Relaxed structures from a DFT study of the aqueous equilibrium [CuF3(H2O)3]⁻ ⇌ [CuF3(OH)(H2O)]²⁻ + H2O + H⁺

They can include metastable forms and fragments. Learned potentials proposed many of the starting structures.

A dissolved species (1 Cu, 3 F, 2 H and 1 O atoms, charge -1, doublet), relaxed in B3LYP-D4 in a continuum of water:
7
pbc="F F F"
Cu 0.541 0.33 -0.417
F -0.757 1.641 -0.815
F 1.927 1.252 -1.317
F 1.668 -1.072 0.159
O -0.989 -0.73 0.435
H -1.697 -0.153 0.769
H -0.693 -1.269 1.187

A dissolved species (1 Cu, 3 F, 2 H and 1 O atoms, charge -1, doublet), relaxed in B3LYP-D4 in a continuum of water:
7
pbc="F F F"
Cu -0.329 0.438 0.523
F -1.798 0.5 -0.664
F -1.254 1.339 1.906
F 1.246 0.23 1.545
O 0.692 -0.461 -1.006
H 0.095 -0.938 -1.607
H 1.347 -1.109 -0.697

A dissolved species (1 Cu, 3 F, 4 H and 2 O atoms, charge -1, doublet), relaxed in B3LYP-D4 in a continuum of water:
10
pbc="F F F"
Cu 0.64 -0.224 -0.387
F 0.942 -0.564 -2.248
F 1.236 1.582 -0.498
F 0.244 -2.046 0.012
O 0.584 0.077 1.673
O -1.697 0.406 -0.541
H -1.805 1.073 -1.237
H 0.86 -0.725 2.146
H -2.213 -0.353 -0.856
H 1.209 0.773 1.935

A dissolved species with 12 outer waters (1 Cu, 3 F, 28 H and 14 O atoms, charge -1, doublet), relaxed in B3LYP-D4 in a continuum of water:
46
pbc="F F F"
Cu 0.968 -0.083 -0.478
F 0.295 -0.425 -2.263
F 2 1.432 -1.136
F 0.366 -1.831 0.112
O 1.972 0.079 1.264
O -0.866 1.141 0.162
H -0.921 1.943 -0.416
H 1.434 -0.061 2.106
H -1.673 0.617 -0.063
H 2.396 0.97 1.344
O -1.618 1.204 2.841
H -1.313 1.349 1.915
H -2.203 0.415 2.751
O -0.253 1.745 -3.704
H 0.654 2.103 -3.826
H -0.091 0.912 -3.197
O 0.599 -0.295 3.482
H -0.177 0.307 3.359
H 0.225 -1.186 3.299
O -3.012 -1.173 2.292
H -2.223 -1.755 2.368
H -3.087 -0.984 1.33
O 2.978 2.593 0.99
H 3.945 2.648 0.956
H 2.698 2.327 0.078
O -1.995 -1.749 -2.449
H -1.143 -1.246 -2.434
H -1.746 -2.612 -2.049
O -0.999 3.259 -1.563
H -0.788 2.76 -2.396
H -1.905 3.581 -1.682
O -0.585 -2.559 2.437
H -0.432 -3.504 2.577
H -0.195 -2.342 1.55
O 2.445 2.48 -3.513
H 2.611 3.425 -3.377
H 2.328 2.105 -2.604
O -0.838 -3.884 -1.061
H -0.355 -3.149 -0.61
H -1.385 -4.284 -0.369
O 3.918 -1.935 1.119
H 3.248 -1.22 1.193
H 4.431 -1.873 1.939
O -3.081 -0.395 -0.397
H -3.869 0.08 -0.701
H -2.764 -0.929 -1.178

A dissolved species with 12 outer waters (1 Cu, 3 F, 28 H and 14 O atoms, charge -1, doublet), relaxed in B3LYP-D4 in a continuum of water:
46
pbc="F F F"
Cu 1.15 -0.629 -0.271
F 0.683 -0.993 -2.111
F 2.166 0.943 -0.791
F 0.422 -2.337 0.294
O 1.984 -0.51 1.559
O -0.78 0.605 0.233
H -1.165 1.08 -0.548
H 1.307 -0.6 2.292
H -1.417 -0.116 0.453
H 2.353 0.393 1.687
O 0.023 1.014 -3.711
H 0.771 1.636 -3.568
H 0.273 0.233 -3.158
O -0.121 2.109 2.358
H -0.46 1.632 1.553
H -0.752 2.822 2.537
O 2.511 2.254 1.485
H 1.592 2.371 1.821
H 2.397 1.948 0.553
O -2.099 -1.734 0.796
H -2.65 -1.99 0.016
H -1.195 -2.086 0.607
O -3.396 -2.317 -1.549
H -3.929 -3.127 -1.571
H -2.571 -2.537 -2.06
O 2.236 2.511 -2.908
H 2.033 3.407 -2.6
H 2.232 1.951 -2.091
O -2.123 -1.816 3.503
H -2.855 -1.29 3.86
H -2.261 -1.818 2.523
O -1.057 -2.874 -2.823
H -0.708 -3.626 -2.294
H -0.442 -2.138 -2.584
O 0.25 -0.381 3.586
H 0.007 0.538 3.34
H -0.597 -0.887 3.571
O 0.186 -4.619 -1.015
H -0.398 -5.181 -0.483
H 0.313 -3.798 -0.477
O -1.832 1.879 -1.929
H -1.768 2.843 -1.852
H -1.182 1.63 -2.639
O 3.987 4.575 1.625
H 3.449 5.27 1.217
H 3.432 3.76 1.562

A dissolved species with 12 outer waters (1 Cu, 3 F, 26 H and 13 O atoms, charge -1, doublet), relaxed in B3LYP-D4 in a continuum of water:
43
pbc="F F F"
Cu 0.16 0.425 1.03
F -0.774 2.121 0.785
F 1.865 1.363 0.85
F 1.044 -1.273 1.419
O -1.624 -0.478 1.278
H -2.374 0.061 0.909
H -1.693 -1.348 0.801
O -2.345 1.148 -2.223
H -2.035 2.071 -2.08
H -1.54 0.618 -2.002
O 2.235 1.609 -1.78
H 2.164 1.631 -0.795
H 2.811 0.834 -1.951
O -1.166 3.535 -1.386
H -0.994 3.051 -0.537
H -1.762 4.261 -1.147
O -1.978 2.574 3.069
H -1.623 2.462 2.151
H -2.84 2.131 3.059
O -1.931 -2.828 -0.047
H -2.069 -2.638 -0.988
H -1.027 -3.222 0.003
O -3.676 0.864 0.133
H -3.276 0.956 -0.772
H -4.437 0.275 0.018
O 3.592 -0.895 -1.845
H 3.684 -0.869 -0.854
H 4.466 -1.136 -2.187
O 3.582 -0.658 0.857
H 3.18 0.243 0.868
H 2.785 -1.175 1.107
O 0.685 -3.531 0.226
H 1.054 -4.274 0.725
H 0.866 -2.706 0.756
O 0.003 -0.019 -1.4
H 0.348 -0.9 -1.685
H 0.706 0.608 -1.685
O 1.242 -2.354 -2.218
H 2.13 -1.938 -2.138
H 1.145 -2.901 -1.408
O 0.169 0.863 3.567
H -0.112 0.016 3.942
H -0.64 1.423 3.576

A dissolved species with 12 outer waters (1 Cu, 3 F, 26 H and 13 O atoms, charge -1, doublet), relaxed in B3LYP-D4 in a continuum of water:
43
pbc="F F F"
Cu 0.51 -0.321 -0.048
F -1.03 0.236 -1.087
F 1.646 -0.118 -1.609
F 1.964 -1.184 0.895
O -0.759 -0.933 1.39
H -1.497 -0.295 1.619
H -0.267 -1.143 2.228
O 0.582 3.746 -2.741
H 1.429 3.986 -2.336
H 0.734 2.849 -3.138
O 1.365 -3.792 0.481
H 1.666 -2.861 0.595
H 0.425 -3.698 0.199
O -1.329 -3.315 -0.054
H -1.46 -2.923 -0.949
H -1.285 -2.532 0.533
O -2.15 3.314 1.694
H -1.792 3.277 0.773
H -2.936 3.878 1.641
O 0.996 -1.544 3.354
H 0.965 -2.527 3.416
H 1.562 -1.384 2.563
O -1.597 -1.94 -2.47
H -1.444 -1.069 -2.026
H -2.502 -1.897 -2.812
O 3.219 1.879 -0.823
H 2.722 1.12 -1.216
H 3.17 2.581 -1.49
O 0.966 1.793 0.845
H 1.8 2.006 0.369
H 0.284 2.339 0.401
O 1.026 -4.337 3.15
H 1.141 -4.234 2.169
H 0.153 -4.745 3.257
O -1.136 2.858 -0.776
H -1.173 1.892 -0.982
H -0.549 3.254 -1.464
O 0.815 1.211 -3.719
H 1.498 1.08 -4.394
H 1.109 0.67 -2.942
O -2.752 0.68 2.061
H -3.524 0.498 1.505
H -2.567 1.647 1.937

A dissolved species with 12 outer waters (1 Cu, 3 F, 30 H and 15 O atoms, charge -1, doublet), relaxed in B3LYP-D4 in a continuum of water:
49
pbc="F F F"
Cu -0.496 0.125 -0.464
F 0.987 -1.025 -0.983
F 0.648 1.699 -0.595
F -1.655 -1.445 -0.383
O 0.068 0.118 1.949
O -2.042 1.3 0.112
H -2.604 1.545 -0.667
H -0.568 -0.35 2.533
H -2.634 0.829 0.757
H -0.016 1.079 2.129
O -1.134 0.434 -2.88
H -0.367 0.718 -3.434
H -1.319 -0.504 -3.106
O -3.262 1.931 -2.229
H -4.08 1.448 -2.423
H -2.536 1.388 -2.631
O 0.405 2.89 1.815
H 0.543 2.564 0.896
H 1.287 2.838 2.245
O 3.208 1.125 -0.289
H 2.253 1.343 -0.447
H 3.634 1.978 -0.119
O 2.888 2.491 3.109
H 2.926 1.527 2.9
H 2.794 2.536 4.073
O -0.766 -3.214 1.375
H 0.21 -3.093 1.325
H -1.107 -2.606 0.673
O 1.945 -2.651 0.86
H 2.368 -2.012 1.464
H 1.61 -2.071 0.13
O -1.716 -2.282 -2.875
H -2.625 -2.509 -3.12
H -1.751 -2.072 -1.907
O 2.78 -0.13 2.153
H 1.791 -0.098 2.149
H 3.02 0.242 1.271
O -1.736 -1.532 3.228
H -1.73 -1.851 4.142
H -1.384 -2.27 2.658
O 1.104 1.211 -4.26
H 1.061 1.075 -5.219
H 1.682 0.48 -3.919
O -3.594 0.027 1.928
H -3.98 0.651 2.562
H -2.991 -0.543 2.462
O 2.516 -0.798 -3.085
H 2.427 -1.629 -3.574
H 1.937 -0.905 -2.284

A dissolved species with 12 outer waters (1 Cu, 3 F, 30 H and 15 O atoms, charge -1, doublet), relaxed in B3LYP-D4 in a continuum of water:
49
pbc="F F F"
Cu 0.365 0.345 0.817
F 1.741 -0.002 -0.787
F 0.486 2.249 0.593
F 0.142 -1.528 1.187
O 1.797 0.405 2.334
O -1.629 0.473 0.463
H -2.034 1.285 0.054
H 1.263 0.48 3.17
H -2.107 -0.324 0.093
H 2.299 1.25 2.243
O 0.356 -0.416 -3
H 0.863 -0.259 -2.165
H -0.237 -1.173 -2.802
O -2.939 -1.695 -0.364
H -2.765 -2.205 0.456
H -2.368 -2.107 -1.055
O 0.704 -3.485 -0.521
H 1.577 -3.193 -0.872
H 0.493 -2.79 0.148
O -2.295 0.056 3.191
H -2.334 -0.917 3.073
H -2.146 0.368 2.272
O -2.059 -2.562 2.166
H -1.172 -2.246 1.855
H -1.911 -3.435 2.56
O 2.913 2.816 1.54
H 3.428 2.402 0.808
H 1.998 2.822 1.175
O -0.44 3.585 -1.514
H -0.007 3.069 -0.793
H -0.403 3.013 -2.317
O 3.069 -2.232 -1.278
H 2.605 -1.374 -1.098
H 3.248 -2.221 -2.23
O 0.11 0.487 4.439
H 0.06 1.351 4.874
H -0.778 0.359 4.014
O -1.173 -2.65 -2.246
H -0.468 -3.058 -1.67
H -1.419 -3.329 -2.892
O 3.941 1.443 -0.652
H 4.65 0.813 -0.455
H 3.12 0.889 -0.724
O -0.552 1.996 -3.779
H -0.284 1.077 -3.507
H -1.492 1.929 -4.003
O -2.801 2.674 -0.548
H -2.015 3.112 -0.97
H -3.395 2.453 -1.282

A dissolved species (1 Cu, 3 F, 1 H and 1 O atoms, charge -2, doublet), relaxed in B3LYP-D4 in a continuum of water:
6
pbc="F F F"
Cu 0.161 -0.198 -0.301
F -0.893 -1.708 -0.897
F 1.483 -0.597 -1.644
F 1.217 1.306 0.317
O -1.163 0.21 1.037
H -0.804 0.987 1.489

A dissolved species with 12 outer waters (1 Cu, 3 F, 25 H and 13 O atoms, charge -2, doublet), relaxed in B3LYP-D4 in a continuum of water:
42
pbc="F F F"
Cu 0.348 -0.2 0.153
F -0.721 0.98 1.303
F 0.456 1.241 -1.175
F -0.037 -1.702 1.402
O 1.184 -1.438 -1.064
H 1.475 -0.947 -1.851
O -2.838 -0.735 -1.57
H -2.574 -1.461 -0.962
H -2.92 0.064 -1
O 0.168 3.812 -0.685
H 0.171 3.826 0.299
H 0.308 2.854 -0.893
O -3.025 1.52 0.07
H -2.872 2.35 -0.437
H -2.179 1.361 0.551
O 2.439 -2.121 2.344
H 1.483 -2.076 2.112
H 2.842 -2.479 1.519
O 1.865 0.558 -3.275
H 1.305 0.904 -2.535
H 1.248 0.414 -4.007
O 2.331 0.477 1.343
H 3.036 0.603 0.69
H 2.537 -0.387 1.773
O -2.472 3.868 -1.346
H -1.509 3.931 -1.109
H -2.883 4.648 -0.943
O 0.114 3.365 2.079
H -0.197 2.456 1.842
H -0.637 3.777 2.53
O -0.159 -3.53 -1.94
H 0.371 -2.735 -1.617
H 0.399 -4.299 -1.75
O -1.189 -0.507 3.528
H -0.779 -1.171 2.934
H -1.166 0.266 2.929
O -1.999 -2.91 0.037
H -1.436 -3.272 -0.686
H -1.335 -2.489 0.631
O 3.267 -2.805 -0.202
H 2.475 -2.289 -0.554
H 3.109 -3.723 -0.467

A dissolved species with 12 outer waters (1 Cu, 3 F, 25 H and 13 O atoms, charge -2, doublet), relaxed in B3LYP-D4 in a continuum of water:
42
pbc="F F F"
Cu -0.628 0.535 -0.424
F -1.619 1.828 0.662
F -2.147 0.507 -1.686
F 0.69 0.408 1.029
O 0.246 -0.889 -1.388
H -0.205 -1.001 -2.241
O -0.6 -0.594 3.128
H -1.211 0.152 3.32
H -0.062 -0.249 2.374
O -1.626 -0.935 -3.815
H -1.272 -0.331 -4.484
H -1.89 -0.351 -3.06
O 0.547 2.333 -1.564
H -0.105 3.059 -1.425
H 0.517 2.147 -2.515
O 2.912 -0.94 0.987
H 3.036 -1.093 0.018
H 2.089 -0.381 1.02
O -1.531 4.021 -0.826
H -1.621 3.292 -0.164
H -2.147 3.739 -1.539
O 1.664 -3.169 1.985
H 2.172 -2.383 1.659
H 1.152 -2.832 2.736
O -2.323 1.611 3.172
H -1.98 2.387 3.639
H -2.063 1.743 2.223
O -2.28 -2.148 1.477
H -1.734 -1.616 2.098
H -1.611 -2.56 0.881
O -3.177 2.717 -2.672
H -2.796 1.868 -2.327
H -2.893 2.762 -3.598
O 5.074 0.172 2.246
H 5.374 -0.506 2.869
H 4.294 -0.233 1.792
O 2.824 -1.179 -1.746
H 2.941 -2.081 -2.081
H 1.824 -1.06 -1.654
O -0.235 -3.186 -0.112
H -0.04 -2.331 -0.594
H 0.441 -3.233 0.6

A dissolved species with 12 outer waters (1 Cu, 3 F, 29 H and 15 O atoms, charge -2, doublet), relaxed in B3LYP-D4 in a continuum of water:
48
pbc="F F F"
Cu -0.279 -0.291 -0.344
F -1.188 0.554 1.159
F -1.24 0.926 -1.563
F 0.858 -1.294 0.918
O 0.801 -0.845 -1.845
H 0.342 -0.506 -2.627
O 2.326 3.047 -0.649
H 1.351 3.159 -0.743
H 2.462 2.766 0.286
O -1.798 -2.175 -0.333
H -2.297 -2.247 -1.182
H -1.144 -2.91 -0.303
O 1.578 -3.31 -2.296
H 2.546 -3.3 -2.275
H 1.3 -2.351 -2.144
O -3.416 -1.981 -2.541
H -3.689 -1.085 -2.208
H -4.211 -2.531 -2.475
O -3.844 0.517 -1.546
H -2.878 0.729 -1.602
H -3.989 0.443 -0.573
O 4.559 3.016 3.74
H 3.917 2.67 3.07
H 4.962 3.788 3.318
O 0.405 -3.806 0.169
H 0.863 -3.796 -0.704
H 0.651 -2.93 0.552
O 2.767 2.039 1.911
H 1.862 1.945 2.303
H 3.01 1.13 1.596
O 3.344 -0.424 0.849
H 3.39 -0.103 -0.083
H 2.432 -0.805 0.908
O 3.075 0.58 -1.736
H 2.802 1.477 -1.432
H 2.219 0.069 -1.81
O -0.426 3.33 -0.911
H -0.653 3.926 -1.64
H -0.767 2.44 -1.187
O -3.839 0.352 1.24
H -3.942 -0.606 1.429
H -2.859 0.478 1.238
O -3.704 -2.426 1.601
H -4.42 -2.964 1.231
H -3.004 -2.413 0.899
O 0.248 1.768 2.962
H -0.314 1.317 2.275
H -0.167 2.632 3.098

A dissolved species with 12 outer waters (1 Cu, 3 F, 29 H and 15 O atoms, charge -2, doublet), relaxed in B3LYP-D4 in a continuum of water:
48
pbc="F F F"
Cu -0.599 -0.295 0.286
F -0.38 1.277 1.418
F -1.492 0.866 -1.05
F 0.384 -1.376 1.617
O -0.356 -1.715 -1.002
H -0.722 -1.435 -1.86
O 2.268 1.707 1.228
H 1.293 1.59 1.316
H 2.62 0.792 1.282
O -2.72 -1.016 1.102
H -2.652 -1.945 0.788
H -2.784 -1.082 2.083
O 2.915 -1.018 1.23
H 3.451 -1.464 1.902
H 1.965 -1.217 1.458
O -1.635 -0.427 -3.411
H -1.708 0.109 -2.591
H -0.834 -0.07 -3.85
O -0.018 2.62 -2.455
H 0.183 2.072 -3.245
H -0.556 2.02 -1.888
O -0.277 1.75 3.995
H -0.322 1.616 3.013
H 0.549 2.233 4.145
O -0.162 -1.021 4.177
H 0.069 -1.181 3.227
H -0.12 -0.041 4.26
O 2.275 -1.95 -1.368
H 1.282 -1.883 -1.236
H 2.646 -1.702 -0.496
O -2.106 -3.47 -0.118
H -1.381 -2.872 -0.485
H -1.652 -4.083 0.479
O 2.893 0.176 -2.978
H 2.679 -0.601 -2.4
H 2.847 0.96 -2.377
O 2.554 2.437 -1.417
H 2.467 2.185 -0.465
H 1.627 2.572 -1.727
O -2.855 -1.177 3.868
H -1.88 -1.179 4.06
H -3.173 -2.045 4.159
O 0.698 0.745 -4.431
H 1.543 0.483 -3.968
H 0.934 0.915 -5.355
O -3.526 2.26 -0.043
H -2.763 1.754 -0.412
H -3.471 3.128 -0.467
